Relaxed crystal structures

NaHF2 (R-3m), relaxed in HSE06:
{"group": "R-3m", "cell": {"a": 3.483, "c": 13.722}, "sites": [["Na", "3a", 0, 0, 0], ["H", "3b", 0, 0, 0.5], ["F", "6c", 0, 0, 0.4176]]}

Na2H2F3(HF2) (P2), relaxed in HSE06:
{"group": "P2", "cell": {"a": 4.666, "b": 3.592, "c": 7.088, "beta": 97.8}, "sites": [["Na", "1c", 0.5, 0.48, 0], ["Na", "1b", 0, 0.9095, 0.5], ["F", "1a", 0, 0.282, 0], ["F", "2e", 0.7305, 0.9408, 0.185], ["F", "2e", 0.2744, 0.414, 0.4177], ["H", "2e", 0.874, 0.0757, 0.1141], ["H", "1d", 0.5, 0.4127, 0.5]]}

Na2H2F3(HF2) (Amm2), relaxed in HSE06:
{"group": "Amm2", "cell": {"a": 10.964, "b": 3.527, "c": 6.102}, "sites": [["H", "2a", 0, 0, 0], ["F", "4c", 0.1031, 0, 0], ["Na", "4c", 0.2077, 0, 0.3336], ["F", "4c", 0.3096, 0, 0.6718], ["H", "4c", 0.4028, 0, 0.6163], ["F", "2b", 0.5, 0, 0.5289]]}

Na2H2F3(HF2) (Cm), relaxed in HSE06:
{"group": "Cm", "cell": {"a": 6.099, "b": 3.539, "c": 11.13, "beta": 100.38}, "sites": [["H", "2a", 0, 0, 0], ["F", "2a", 0.0339, 0, 0.1034], ["Na", "2a", 0.7343, 0, 0.2077], ["F", "2a", 0.429, 0, 0.3094], ["H", "2a", 0.5166, 0, 0.4022], ["F", "2a", 0.6389, 0, 0.499], ["H", "2a", 0.587, 0, 0.5968], ["F", "2a", 0.5633, 0, 0.6907], ["Na", "2a", 0.2651, 0, 0.7921], ["F", "2a", 0.9662, 0, 0.8969]]}

NaHF2 (I4/mcm), relaxed in HSE06:
{"group": "I4/mcm", "cell": {"a": 5.203, "c": 5.883}, "sites": [["Na", "4a", 0, 0, 0.25], ["H", "4d", 0, 0.5, 0], ["F", "8h", 0.1538, 0.6538, 0]]}

Na2H2F3(HF2) (C2/m), relaxed in HSE06:
{"group": "C2/m", "cell": {"a": 9.021, "b": 3.568, "c": 7.233, "beta": 102.06}, "sites": [["Na", "4i", 0.3104, 0, 0.2096], ["H", "2a", 0, 0, 0], ["H", "4i", 0.3906, 0, 0.601], ["F", "2d", 0, 0.5, 0.5], ["F", "4i", 0.1082, 0, 0.9442], ["F", "4i", 0.3115, 0, 0.6783]]}
